Relaxed crystal structures

AgCuAl2S4 (I-42m), relaxed in r2SCANh:
{"group": "I-42m", "cell": {"a": 5.296, "c": 11.241}, "sites": [["Ag", "2a", 0, 0, 0], ["Cu", "2b", 0, 0, 0.5], ["Al", "4d", 0, 0.5, 0.25], ["S", "8i", 0.2334, 0.2334, 0.3644]]}

TlAg8Cu8Al15S32 (P-4), relaxed in r2SCANh:
{"group": "P-4", "cell": {"a": 10.645, "c": 11.259}, "sites": [["Tl", "1a", 0, 0, 0], ["Al", "1c", 0.5, 0.5, 0], ["Al", "2g", 0, 0.5, 0.0002], ["Al", "4h", 0.2542, 0.2545, -0.003], ["Al", "1b", 0, 0, 0.5], ["Al", "1d", 0.5, 0.5, 0.5], ["Al", "2g", 0, 0.5, 0.5023], ["Al", "4h", 0.2498, 0.2508, 0.5002], ["Ag", "4h", -0.0068, 0.2547, 0.7466], ["Ag", "4h", 0.5017, 0.248, 0.7506], ["Cu", "4h", -0.0007, 0.2559, 0.2532], ["Cu", "4h", 0.498, 0.2505, 0.2509], ["S", "4h", 0.1308, 0.8541, 0.129], ["S", "4h", 0.6162, 0.865, 0.1126], ["S", "4h", 0.117, 0.3654, 0.1126], ["S", "4h", 0.6138, 0.3699, 0.1169], ["S", "4h", 0.3692, 0.1177, 0.6119], ["S", "4h", 0.8652, 0.1158, 0.6137], ["S", "4h", 0.3675, 0.6175, 0.6139], ["S", "4h", 0.8659, 0.616, 0.6149]]}

Ag8Cu8Al16GeS31 (Cm), relaxed in r2SCANh:
{"group": "Cm", "cell": {"a": 14.766, "b": 15.075, "c": 11.375, "beta": 89.72}, "sites": [["Ge", "2a", 0.0889, 0, 0.3536], ["Ag", "2a", 0.0018, 0, 0.0128], ["Ag", "2a", 0.4987, 0, -0.0043], ["Ag", "4b", 0.2495, 0.2528, 0.0087], ["Ag", "2a", 0.2174, 0, 0.5036], ["Ag", "2a", 0.7732, 0, 0.4875], ["Ag", "4b", 0.0008, 0.2505, 0.5009], ["Cu", "2a", 0.0381, 0, 0.5477], ["Cu", "2a", 0.4941, 0, 0.4959], ["Cu", "4b", 0.2497, 0.2517, 0.5019], ["Cu", "2a", 0.2486, 0, 0.0031], ["Cu", "2a", 0.7509, 0, -0.001], ["Cu", "4b", -0.0016, 0.2653, -0.005], ["Al", "4b", 0.1184, 0.1346, 0.2427], ["Al", "4b", 0.3712, 0.1235, 0.255], ["Al", "4b", 0.6251, 0.1207, 0.2545], ["Al", "4b", 0.8798, 0.1288, 0.2429], ["Al", "4b", 0.127, 0.1276, 0.7566], ["Al", "4b", 0.3744, 0.1243, 0.749], ["Al", "4b", 0.626, 0.1232, 0.7472], ["Al", "4b", 0.8733, 0.1261, 0.756], ["S", "2a", 0.6218, 0, 0.3742], ["S", "4b", 0.3674, 0.2511, 0.3634], ["S", "2a", 0.365, 0, 0.8621], ["S", "2a", 0.8696, 0, 0.8665], ["S", "4b", 0.1194, 0.255, 0.8649], ["S", "2a", 0.913, 0, 0.3504], ["S", "2a", 0.3677, 0, 0.3747], ["S", "4b", 0.1335, 0.2553, 0.3626], ["S", "2a", 0.1323, 0, 0.8656], ["S", "2a", 0.634, 0, 0.8623], ["S", "4b", 0.8799, 0.2531, 0.8644], ["S", "4b", 0.0005, 0.1241, 0.6451], ["S", "4b", 0.5, 0.1158, 0.6341], ["S", "4b", 0.2526, 0.3704, 0.6328], ["S", "4b", 0.7494, 0.3656, 0.6353], ["S", "4b", 0.2491, 0.1174, 0.1356], ["S", "4b", 0.7507, 0.113, 0.1385], ["S", "4b", -0.0013, 0.3736, 0.1418], ["S", "4b", 0.4978, 0.3554, 0.119]]}

Ag8Cu8AuAl15S32 (P-4), relaxed in r2SCANh:
{"group": "P-4", "cell": {"a": 10.658, "c": 11.168}, "sites": [["Au", "1a", 0, 0, 0], ["Al", "1c", 0.5, 0.5, 0], ["Al", "2g", 0, 0.5, -0.0012], ["Al", "4h", 0.2541, 0.2525, -0.0019], ["Al", "1b", 0, 0, 0.5], ["Al", "1d", 0.5, 0.5, 0.5], ["Al", "2g", 0, 0.5, 0.5014], ["Al", "4h", 0.2489, 0.2501, 0.4993], ["Ag", "4h", 0.0004, 0.2493, 0.7528], ["Ag", "4h", 0.5011, 0.2492, 0.7506], ["Cu", "4h", -0.0037, 0.2535, 0.2492], ["Cu", "4h", 0.5, 0.2504, 0.2512], ["S", "4h", 0.1262, 0.8543, 0.1205], ["S", "4h", 0.6155, 0.8657, 0.1155], ["S", "4h", 0.1173, 0.3667, 0.1133], ["S", "4h", 0.6141, 0.3695, 0.1163], ["S", "4h", 0.3676, 0.1176, 0.6129], ["S", "4h", 0.8665, 0.116, 0.6158], ["S", "4h", 0.3668, 0.617, 0.6141], ["S", "4h", 0.867, 0.6171, 0.6143]]}

Ag8Cu7Al16RhS32 (P-42m), relaxed in r2SCANh:
{"group": "P-42m", "cell": {"a": 10.584, "c": 11.335}, "sites": [["Ag", "1a", 0, 0, 0], ["Ag", "1d", 0.5, 0.5, 0], ["Ag", "2e", 0.5, 0, 0], ["Ag", "4n", 0.2461, 0.2461, 0.4994], ["Cu", "1b", 0.5, 0.5, 0.5], ["Cu", "2f", 0.5, 0, 0.5], ["Cu", "4n", 0.2526, 0.2526, 0.0007], ["Al", "8o", 0.0012, 0.2514, 0.7539], ["Al", "8o", 0.2504, 0.5, 0.2512], ["Rh", "1c", 0, 0, 0.5], ["S", "4n", 0.118, 0.118, 0.356], ["S", "4n", 0.1348, 0.1348, 0.867], ["S", "4n", 0.3676, 0.3676, 0.8625], ["S", "4n", 0.3824, 0.3824, 0.3657], ["S", "8o", 0.1163, 0.3826, 0.6364], ["S", "8o", 0.1344, 0.3684, 0.1354]]}

Ag8Cu7InAl16S32 (Cm), relaxed in r2SCANh:
{"group": "Cm", "cell": {"a": 14.973, "b": 14.963, "c": 11.446, "beta": 88.74}, "sites": [["In", "2a", 0.9408, 0, 0.5284], ["S", "2a", 0.1015, 0, 0.3665], ["Ag", "2a", -0.002, 0, 0], ["Ag", "2a", 0.5005, 0, -0.0003], ["Ag", "4b", 0.2528, 0.2366, 0.0019], ["Ag", "2a", 0.2335, 0, 0.4973], ["Ag", "2a", 0.742, 0, 0.5028], ["Ag", "4b", -0.0073, 0.2504, 0.4953], ["Cu", "2a", 0.5002, 0, 0.4999], ["Cu", "4b", 0.2491, 0.2492, 0.5], ["Cu", "2a", 0.252, 0, 0.0023], ["Cu", "2a", 0.7469, 0, -0.0025], ["Cu", "4b", 0, 0.2553, -0.0008], ["Al", "4b", 0.1197, 0.1248, 0.2523], ["Al", "4b", 0.3727, 0.1231, 0.2556], ["Al", "4b", 0.6228, 0.1259, 0.2475], ["Al", "4b", 0.8687, 0.13, 0.2274], ["Al", "4b", 0.1353, 0.1285, 0.7619], ["Al", "4b", 0.3793, 0.1238, 0.7493], ["Al", "4b", 0.6276, 0.1257, 0.7504], ["Al", "4b", 0.8781, 0.1276, 0.7541], ["S", "2a", 0.6158, 0, 0.3604], ["S", "4b", 0.3642, 0.2534, 0.3586], ["S", "2a", 0.3694, 0, 0.8645], ["S", "2a", 0.8682, 0, 0.8636], ["S", "4b", 0.1217, 0.2541, 0.8716], ["S", "2a", 0.8603, 0, 0.3189], ["S", "2a", 0.3789, 0, 0.3733], ["S", "4b", 0.1316, 0.2503, 0.3644], ["S", "2a", 0.1369, 0, 0.8698], ["S", "2a", 0.6333, 0, 0.8613], ["S", "4b", 0.8847, 0.2533, 0.8663], ["S", "4b", 0.012, 0.1333, 0.6544], ["S", "4b", 0.5048, 0.1173, 0.635], ["S", "4b", 0.2541, 0.3647, 0.638], ["S", "4b", 0.7554, 0.3682, 0.6373], ["S", "4b", 0.2489, 0.1127, 0.1445], ["S", "4b", 0.7425, 0.1224, 0.1216], ["S", "4b", -0.0027, 0.369, 0.139], ["S", "4b", 0.5019, 0.3638, 0.1291]]}

Ag7Cu8Al16S32Br (Cmm2), relaxed in r2SCAN:
{"group": "Cmm2", "cell": {"a": 14.974, "b": 15.063, "c": 11.258}, "sites": [["Ag", "2a", 0, 0, 0], ["Ag", "4c", 0.25, 0.25, 0.0114], ["Ag", "4d", 0.252, 0, 0.5123], ["Ag", "4e", 0, 0.2477, 0.5114], ["Cu", "2a", 0, 0, 0.5104], ["Cu", "2b", 0, 0.5, 0.5115], ["Cu", "4c", 0.25, 0.25, 0.5136], ["Cu", "4d", 0.2566, 0, 0.0063], ["Cu", "4e", 0, 0.2372, 0.0028], ["Al", "8f", 0.124, 0.3775, 0.7603], ["Al", "8f", 0.1261, 0.1234, 0.261], ["Al", "8f", 0.1261, 0.1246, 0.7596], ["Al", "8f", 0.1272, 0.3719, 0.2643], ["S", "4d", 0.1177, 0, 0.3771], ["S", "4d", 0.1368, 0, 0.8746], ["S", "4d", 0.3734, 0, 0.8741], ["S", "4d", 0.3839, 0, 0.3748], ["S", "4e", 0, 0.1153, 0.6464], ["S", "4e", 0, 0.1276, 0.1465], ["S", "4e", 0, 0.3417, 0.1505], ["S", "4e", 0, 0.3821, 0.6424], ["S", "8f", 0.1178, 0.2497, 0.8727], ["S", "8f", 0.1345, 0.2473, 0.3777], ["S", "8f", 0.2492, 0.3666, 0.6449], ["S", "8f", 0.249, 0.3842, 0.1448], ["Br", "2b", 0, 0.5, 0.1154]]}

Ag7BiCu8Al16S32 (Cmm2), relaxed in r2SCAN:
{"group": "Cmm2", "cell": {"a": 15.012, "b": 15.028, "c": 11.315}, "sites": [["Ag", "2a", 0, 0, 0], ["Ag", "4c", 0.25, 0.25, 0.0096], ["Ag", "4d", 0.2451, 0, 0.5058], ["Ag", "4e", 0, 0.2502, 0.5114], ["Bi", "2b", 0, 0.5, 0.0719], ["Cu", "2a", 0, 0, 0.51], ["Cu", "2b", 0, 0.5, 0.5114], ["Cu", "4c", 0.25, 0.25, 0.5126], ["Cu", "4d", 0.242, 0, 0.0064], ["Cu", "4e", 0, 0.2559, 0.0071], ["Al", "8f", 0.1246, 0.1252, 0.261], ["Al", "8f", 0.1247, 0.1253, 0.7602], ["Al", "8f", 0.1252, 0.3756, 0.7543], ["Al", "8f", 0.1257, 0.3706, 0.2635], ["S", "4d", 0.1157, 0, 0.647], ["S", "4d", 0.1279, 0, 0.1457], ["S", "4d", 0.34, 0, 0.1676], ["S", "4d", 0.3804, 0, 0.6392], ["S", "4e", 0, 0.1171, 0.3762], ["S", "4e", 0, 0.1366, 0.8749], ["S", "4e", 0, 0.3687, 0.8645], ["S", "4e", 0, 0.3838, 0.3764], ["S", "8f", 0.1163, 0.2491, 0.1446], ["S", "8f", 0.1338, 0.2491, 0.6443], ["S", "8f", 0.2482, 0.1359, 0.3779], ["S", "8f", 0.2492, 0.3831, 0.8732]]}

Ag7Cu8InAl16S32 (Cm), relaxed in r2SCANh:
{"group": "Cm", "cell": {"a": 14.991, "b": 14.999, "c": 11.318, "beta": 91.14}, "sites": [["Ag", "2a", 0, 0, 0], ["Ag", "2a", 0.2439, 0, 0.5053], ["Ag", "2a", 0.5015, 0, 1.0001], ["Ag", "4b", 0.248, 0.2466, 0.0019], ["Ag", "4b", 0.4979, 0.2505, 0.4998], ["In", "2a", 0.6996, 0, 0.4672], ["Cu", "2a", 0.251, 0, -0.0002], ["Cu", "2a", 0.4972, 0, 0.5028], ["Cu", "2a", 0.7508, 0, 1.0006], ["Cu", "2a", 0.9881, 0, 0.5005], ["Cu", "4b", 0.0009, 0.2435, -0.0016], ["Cu", "4b", 0.2491, 0.2456, 0.5021], ["Al", "4b", 0.1291, 0.3742, 0.251], ["Al", "4b", 0.1233, 0.1244, 0.7472], ["Al", "4b", 0.1285, 0.1239, 0.25], ["Al", "4b", 0.1229, 0.3712, 0.7635], ["Al", "4b", 0.3777, 0.1251, 0.2491], ["Al", "4b", 0.3741, 0.1251, 0.7522], ["Al", "4b", 0.3714, 0.3766, 0.7456], ["Al", "4b", 0.3828, 0.3722, 0.2437], ["S", "2a", 0.11, 0, 0.6325], ["S", "2a", 0.1352, 0, 0.1342], ["S", "2a", 0.3691, 0, 0.1354], ["S", "2a", 0.3807, 0, 0.6377], ["S", "2a", 0.6028, 0, 0.6668], ["S", "2a", 0.6366, 0, 0.1376], ["S", "2a", 0.8696, 0, 0.1354], ["S", "2a", 0.8659, 0, 0.624], ["S", "4b", 0.0049, 0.1166, 0.3637], ["S", "4b", -0.0012, 0.13, 0.8587], ["S", "4b", 0.1175, 0.2487, 0.1363], ["S", "4b", 0.1329, 0.2518, 0.638], ["S", "4b", 0.249, 0.1159, 0.8626], ["S", "4b", 0.2541, 0.1298, 0.3643], ["S", "4b", 0.2526, 0.3815, 0.8687], ["S", "4b", 0.2614, 0.353, 0.3542], ["S", "4b", 0.3671, 0.2492, 0.6362], ["S", "4b", 0.3864, 0.2477, 0.1307], ["S", "4b", 0.5036, 0.1172, 0.3644], ["S", "4b", 0.4975, 0.1368, 0.8718]]}

Ag7Cu8GaAl16S32 (Cm), relaxed in r2SCANh:
{"group": "Cm", "cell": {"a": 15.031, "b": 14.963, "c": 11.245, "beta": 90.3}, "sites": [["Ag", "2a", 0, 0, 0], ["Ag", "2a", 0.2482, 0, 0.5029], ["Ag", "2a", 0.4996, 0, 1.0015], ["Ag", "4b", 0.2468, 0.2484, 0.0024], ["Ag", "4b", 0.4993, 0.251, 0.5016], ["Ga", "2a", 0.6736, 0, 0.4348], ["Cu", "2a", 0.2497, 0, -0.0002], ["Cu", "2a", 0.4936, 0, 0.4999], ["Cu", "2a", 0.7511, 0, 0.9993], ["Cu", "2a", 0.9914, 0, 0.5049], ["Cu", "4b", 0.001, 0.2482, -0.0002], ["Cu", "4b", 0.2508, 0.2483, 0.5022], ["Al", "4b", 0.1255, 0.3776, 0.2541], ["Al", "4b", 0.1243, 0.1243, 0.7493], ["Al", "4b", 0.1256, 0.1249, 0.2505], ["Al", "4b", 0.1263, 0.3728, 0.7553], ["Al", "4b", 0.3735, 0.1261, 0.2484], ["Al", "4b", 0.3751, 0.1257, 0.7519], ["Al", "4b", 0.3738, 0.3781, 0.7464], ["Al", "4b", 0.3798, 0.3744, 0.2487], ["S", "2a", 0.1134, 0, 0.6337], ["S", "2a", 0.1336, 0, 0.1352], ["S", "2a", 0.3664, 0, 0.1351], ["S", "2a", 0.3822, 0, 0.6381], ["S", "2a", 0.6171, 0, 0.6441], ["S", "2a", 0.6349, 0, 0.1338], ["S", "2a", 0.8678, 0, 0.136], ["S", "2a", 0.8693, 0, 0.6268], ["S", "4b", 0.0023, 0.1159, 0.3655], ["S", "4b", -0.0008, 0.1321, 0.8617], ["S", "4b", 0.1162, 0.2513, 0.1389], ["S", "4b", 0.1335, 0.2502, 0.6361], ["S", "4b", 0.2495, 0.1166, 0.8638], ["S", "4b", 0.2503, 0.1327, 0.3647], ["S", "4b", 0.2518, 0.3819, 0.8667], ["S", "4b", 0.257, 0.3639, 0.3657], ["S", "4b", 0.3672, 0.25, 0.6367], ["S", "4b", 0.3834, 0.2502, 0.1326], ["S", "4b", 0.497, 0.1186, 0.3641], ["S", "4b", 0.5005, 0.1338, 0.8661]]}

Ag8Cu8Al15ReS32 (P-4), relaxed in r2SCANh:
{"group": "P-4", "cell": {"a": 10.605, "c": 11.216}, "sites": [["Re", "1a", 0, 0, 0], ["Al", "1c", 0.5, 0.5, 0], ["Al", "2g", 0, 0.5, -0.0005], ["Al", "4h", 0.2509, 0.2506, -0.0013], ["Al", "1b", 0, 0, 0.5], ["Al", "1d", 0.5, 0.5, 0.5], ["Al", "2g", 0, 0.5, 0.5009], ["Al", "4h", 0.2496, 0.2499, 0.4999], ["Ag", "4h", 0.0008, 0.2495, 0.7516], ["Ag", "4h", 0.5014, 0.2493, 0.7505], ["Cu", "4h", -0.0023, 0.2515, 0.2503], ["Cu", "4h", 0.4995, 0.2503, 0.2503], ["S", "4h", 0.1156, 0.8655, 0.1168], ["S", "4h", 0.6168, 0.8662, 0.1144], ["S", "4h", 0.1165, 0.3661, 0.1135], ["S", "4h", 0.6163, 0.3676, 0.1154], ["S", "4h", 0.3676, 0.1172, 0.6139], ["S", "4h", 0.8667, 0.1166, 0.6149], ["S", "4h", 0.3667, 0.617, 0.6141], ["S", "4h", 0.8669, 0.6172, 0.615]]}

Ag8Cu8Al15TcS32 (P-4), relaxed in r2SCAN:
{"group": "P-4", "cell": {"a": 10.624, "c": 11.17}, "sites": [["Tc", "1a", 0, 0, 0], ["Al", "1c", 0.5, 0.5, 0], ["Al", "2g", 0, 0.5, -0.0005], ["Al", "4h", 0.2504, 0.25, -0.0016], ["Al", "1b", 0, 0, 0.5], ["Al", "1d", 0.5, 0.5, 0.5], ["Al", "2g", 0, 0.5, 0.5007], ["Al", "4h", 0.2495, 0.2499, 0.4998], ["Ag", "4h", 0.0015, 0.2496, 0.7516], ["Ag", "4h", 0.5015, 0.2496, 0.7508], ["Cu", "4h", -0.0033, 0.251, 0.25], ["Cu", "4h", 0.4993, 0.2502, 0.2503], ["S", "4h", 0.1154, 0.8656, 0.1179], ["S", "4h", 0.6166, 0.8661, 0.115], ["S", "4h", 0.1162, 0.3658, 0.1142], ["S", "4h", 0.616, 0.367, 0.1159], ["S", "4h", 0.3673, 0.1171, 0.6147], ["S", "4h", 0.8665, 0.1164, 0.6157], ["S", "4h", 0.3664, 0.6167, 0.6148], ["S", "4h", 0.8666, 0.6167, 0.6155]]}

TlAg6Cu6Al11S24 (C2), relaxed in r2SCANh:
{"group": "C2", "cell": {"a": 16.856, "b": 11.264, "c": 10.663, "beta": 108.45}, "sites": [["Tl", "2a", 0, -0.0025, 0], ["Al", "2b", 0, 0.0002, 0.5], ["Al", "2a", 0, 0.4998, 0], ["Al", "2b", 0, 0.4976, 0.5], ["Al", "4c", 0.3323, -0.0004, 0.1659], ["Al", "4c", 0.3365, 0, 0.6675], ["Al", "4c", 0.169, 0.9978, 0.8294], ["Al", "4c", 0.1698, 0.0025, 0.3402], ["Cu", "4c", 0.1694, 0.2519, 0.0861], ["Cu", "4c", 0.1675, 0.2502, 0.5851], ["Cu", "4c", 0.4991, 0.247, 0.2564], ["Ag", "4c", 0.1706, 0.7446, 0.0902], ["Ag", "4c", 0.1651, 0.7508, 0.5818], ["Ag", "4c", 0.4954, 0.7533, 0.2511], ["S", "4c", 0.9032, 0.1274, 0.8204], ["S", "4c", 0.9104, 0.1134, 0.3393], ["S", "4c", 0.2423, 0.1118, 0.0045], ["S", "4c", 0.2477, 0.1158, 0.5109], ["S", "4c", 0.576, 0.1146, 0.1719], ["S", "4c", 0.5788, 0.1112, 0.6704], ["S", "4c", 0.0877, 0.8702, 0.897], ["S", "4c", 0.0778, 0.8876, 0.4046], ["S", "4c", 0.4099, 0.8863, 0.0704], ["S", "4c", 0.4115, 0.8845, 0.5713], ["S", "4c", 0.743, 0.8861, 0.2434], ["S", "4c", 0.7451, 0.8869, 0.7381]]}

Ag8Cu8Al15SbS32 (P-4), relaxed in r2SCANh:
{"group": "P-4", "cell": {"a": 10.679, "c": 11.226}, "sites": [["Sb", "1a", 0, 0, 0], ["Al", "1c", 0.5, 0.5, 0], ["Al", "2g", 0, 0.5, -0.0004], ["Al", "4h", 0.2573, 0.2569, -0.0044], ["Al", "1b", 0, 0, 0.5], ["Al", "1d", 0.5, 0.5, 0.5], ["Al", "2g", 0, 0.5, 0.5039], ["Al", "4h", 0.25, 0.2508, 0.5012], ["Ag", "4h", -0.0077, 0.2517, 0.7495], ["Ag", "4h", 0.5021, 0.2473, 0.7498], ["Cu", "4h", 0.0027, 0.2578, 0.2544], ["Cu", "4h", 0.4982, 0.25, 0.2518], ["S", "4h", 0.134, 0.8469, 0.1327], ["S", "4h", 0.616, 0.8643, 0.1125], ["S", "4h", 0.1179, 0.3654, 0.1112], ["S", "4h", 0.6122, 0.3718, 0.1183], ["S", "4h", 0.3701, 0.1171, 0.611], ["S", "4h", 0.8652, 0.1161, 0.6132], ["S", "4h", 0.3671, 0.6176, 0.6133], ["S", "4h", 0.8669, 0.6173, 0.6162]]}

TlAg6Cu6Al11S24 (P1), relaxed in r2SCANh:
{"group": "P1", "cell": {"a": 10.134, "b": 10.134, "c": 10.685, "alpha": 105.17, "beta": 74.76, "gamma": 112.09}, "sites": [["Cu", "1a", 0.002, 0.002, 0], ["Tl", "1a", 0.2625, 0.2459, 0.2517], ["Al", "1a", 1.0078, 1.0024, 0.5173], ["Al", "1a", 0.5212, 0.5152, 0.0034], ["Al", "1a", 0.5167, 0.5213, 0.5193], ["Al", "1a", 0.6912, 0.3465, 0.1694], ["Al", "1a", 0.3463, 0.6798, 0.8459], ["Al", "1a", 0.6761, 0.3458, 0.6798], ["Al", "1a", 0.3485, 0.6837, 0.3495], ["Al", "1a", 0.8505, 0.1783, 0.8436], ["Al", "1a", 0.1787, 0.8379, 0.1803], ["Al", "1a", 0.831, 0.1702, 0.3414], ["Al", "1a", 0.1727, 0.8388, 0.6805], ["S", "1a", 0.987, 0.7972, 0.8434], ["S", "1a", 0.8059, 0.9883, 0.1761], ["S", "1a", 0.9862, 0.8074, 0.3507], ["S", "1a", 0.8051, 0.9843, 0.6724], ["S", "1a", 0.6548, 0.1426, 0.0153], ["S", "1a", 0.1434, 0.6524, 1.0063], ["S", "1a", 0.6496, 0.143, 0.5212], ["S", "1a", 0.1445, 0.6504, 0.5025], ["S", "1a", 0.3205, 0.4867, 0.1757], ["S", "1a", 0.4725, 0.3205, 0.8392], ["S", "1a", 0.3228, 0.4773, 0.6838], ["S", "1a", 0.4946, 0.3228, 0.3463], ["S", "1a", 0.0475, 0.2034, 0.9107], ["S", "1a", 0.1996, 0.0234, 0.0862], ["S", "1a", 0.0328, 0.2025, 0.4322], ["S", "1a", 0.2022, 0.0444, 0.6064], ["S", "1a", 0.7174, 0.5387, 0.0833], ["S", "1a", 0.5389, 0.7181, 0.9394], ["S", "1a", 0.7168, 0.5387, 0.5857], ["S", "1a", 0.5412, 0.7143, 0.4363], ["S", "1a", 0.3835, 0.8683, 0.2496], ["S", "1a", 0.8652, 0.3779, 0.7719], ["S", "1a", 0.3813, 0.867, 0.7475], ["S", "1a", 0.8718, 0.3826, 0.2755], ["Cu", "1a", 0.5995, 0.9316, 0.0981], ["Cu", "1a", 0.9322, 0.5912, 0.9211], ["Cu", "1a", 0.5936, 0.9271, 0.5944], ["Cu", "1a", 0.9292, 0.5955, 0.4297], ["Cu", "1a", 0.2554, 0.2623, 0.7608], ["Ag", "1a", 0.081, 0.4189, 0.0841], ["Ag", "1a", 0.4356, 0.0934, 0.9195], ["Ag", "1a", 0.0946, 0.4372, 0.6069], ["Ag", "1a", 0.4248, 0.0845, 0.4323], ["Ag", "1a", 0.7663, 0.7676, 0.2566], ["Ag", "1a", 0.7671, 0.7651, 0.7648]]}
